Relaxed surfaces of InMg4 (I4/m)

Miller indices refer to the conventional cell with roughly a = 7.1 Å, c = 4.5 Å. A slab's termination, or an adsorbate's site, needn't be the most stable one. Unless it was free, the lattice is the bulk crystal's, which may come from another functional.

A (121) slab (6 In and 24 Mg atoms), relaxed in r2SCAN:
30
Lattice="5.4883 0 0 -2.7447 7.9214 0 0 0 27.3009" pbc="T T F"
Mg 1.817 0.006 7.192
In 4.556 1.55 7.244
Mg 1.821 3.162 7.177
Mg -0.878 4.731 7.164
Mg 1.85 6.303 7.177
Mg 0.908 1.558 9.809
Mg 3.643 3.167 9.789
In 0.93 4.739 9.819
Mg -1.814 6.314 9.782
Mg 0.925 7.907 9.785
Mg 2.758 1.573 12.365
Mg 0.001 3.172 12.362
Mg 2.745 4.738 12.379
Mg -0.011 6.34 12.364
In 2.737 7.91 12.368
Mg 4.559 1.596 14.936
In 1.836 3.18 14.933
Mg -0.905 4.749 14.937
Mg 1.828 6.352 14.922
Mg -0.916 7.917 14.939
Mg 3.674 0.001 17.512
Mg 0.921 1.611 17.491
Mg 3.648 3.183 17.516
Mg 0.898 4.775 17.519
In -1.846 6.351 17.482
Mg 0.008 0.006 20.124
In 2.761 1.618 20.057
Mg 0.013 3.163 20.108
Mg 2.723 4.786 20.124
Mg -0.037 6.359 20.137

A (231) slab (12 In and 48 Mg atoms), relaxed in r2SCAN:
60
Lattice="10.9766 0 0 -0.9156 11.3875 0 0 0 25.1381" pbc="T T F"
In -0.754 10.874 7.409
Mg 1.913 9.62 7.523
Mg 7.523 9.56 7.702
Mg 4.67 8.121 7.943
Mg 10.166 7.953 7.974
Mg 1.966 6.581 8.218
Mg 7.403 6.51 8.253
Mg 10.119 4.99 8.547
Mg 4.624 5.08 8.627
In 7.356 3.522 9.025
In 1.881 3.59 8.99
Mg 10.127 1.939 9.095
Mg 4.595 2.087 9.308
Mg 1.921 0.539 9.59
Mg 7.367 0.503 9.649
Mg 3.732 10.383 9.956
Mg 9.216 10.311 10.179
Mg 0.965 8.832 10.399
Mg 6.412 8.81 10.484
In 9.118 7.241 10.842
In 3.692 7.295 10.821
Mg 0.91 5.783 11.079
Mg 6.398 5.736 11.177
Mg 3.658 4.206 11.526
Mg 9.157 4.199 11.468
Mg 0.92 2.693 11.764
Mg 6.417 2.682 11.869
Mg 9.182 1.154 12.136
Mg 3.653 1.144 12.202
In 5.453 11.018 12.539
In 0.034 11.021 12.6
Mg 2.748 9.508 12.936
Mg 8.196 9.498 13.002
Mg -0.015 7.97 13.269
Mg 5.481 7.959 13.374
Mg 2.743 6.446 13.612
Mg 8.221 6.453 13.671
Mg 0.004 4.916 13.962
Mg 5.491 4.869 14.059
In 2.71 3.357 14.317
In 8.261 3.411 14.296
Mg -0.01 1.842 14.654
Mg 5.437 1.819 14.739
Mg 8.162 0.341 14.959
Mg 2.67 0.269 15.182
Mg 4.481 10.113 15.548
Mg 10.011 10.149 15.49
Mg 1.806 8.565 15.83
Mg 7.251 8.713 16.043
In 4.521 7.062 16.149
In 10.022 7.13 16.113
Mg 1.778 5.572 16.511
Mg 7.259 5.662 16.591
Mg 4.436 4.07 16.92
Mg 9.976 4.142 16.885
Mg 1.732 2.531 17.195
Mg 7.213 2.699 17.164
Mg 9.856 1.092 17.436
Mg 4.488 1.032 17.615
In 6.24 11.165 17.729

A (110) slab (6 In and 24 Mg atoms), relaxed in r2SCAN:
30
Lattice="5.4883 0 0 1.8301 8.1809 0 0 0 29.3706" pbc="T T F"
In 6.995 8.151 7.526
Mg 4.307 7.105 8.112
Mg 0.743 2.66 8.322
Mg 1.662 5.631 9.119
Mg 3.503 1.632 9.374
Mg 4.431 4.504 10.121
Mg 0.805 0.338 10.363
Mg 1.746 3.296 11.226
Mg 5.415 7.302 11.177
In 2.709 6.098 12.229
In 4.568 2.083 12.263
Mg 1.874 0.827 13.19
Mg 5.458 4.923 13.186
Mg 2.737 3.693 14.205
Mg 6.413 7.766 14.178
Mg 5.496 2.443 15.166
Mg 3.65 6.55 15.193
Mg 2.775 1.213 16.184
Mg 6.359 5.309 16.18
In 0.036 0.038 17.141
In 3.665 4.053 17.107
Mg 0.999 2.84 18.144
Mg 4.648 7.014 18.193
Mg 1.94 5.798 19.007
Mg 3.802 1.632 19.249
Mg 4.73 4.503 19.996
Mg 1.083 0.505 20.251
Mg 2.001 3.476 21.048
Mg 5.756 7.211 21.259
In 3.068 6.165 21.845

A (310) slab (6 In and 24 Mg atoms), relaxed in r2SCAN:
30
Lattice="4.4808 0 0 2.2404 11.2032 0 0 0 25.5655" pbc="T T F"
Mg 2.243 0.165 7.202
Mg 2.241 4.382 7.231
Mg 4.487 6.76 7.247
Mg 2.244 9.021 7.187
In 4.482 2.293 7.384
Mg 0.002 0.007 9.435
Mg 2.241 6.758 9.399
In 4.485 9.024 9.428
Mg 2.243 2.269 9.534
Mg 4.486 4.513 9.482
Mg 4.482 6.765 11.637
Mg 4.48 2.227 11.695
In 2.243 4.528 11.673
Mg 2.24 8.978 11.676
Mg 4.484 11.184 11.688
Mg 2.242 2.254 13.871
Mg 4.477 4.5 13.878
Mg 2.24 6.707 13.89
Mg 4.48 8.919 13.929
In 2.238 11.156 13.893
Mg 4.478 2.212 16.031
Mg 2.238 4.474 16.13
In 4.476 6.661 16.138
Mg 4.475 11.171 16.084
Mg 2.239 8.927 16.166
In 2.239 2.188 18.182
Mg 4.48 0.099 18.334
Mg 4.474 8.924 18.319
Mg 4.478 4.316 18.363
Mg 2.237 6.663 18.378
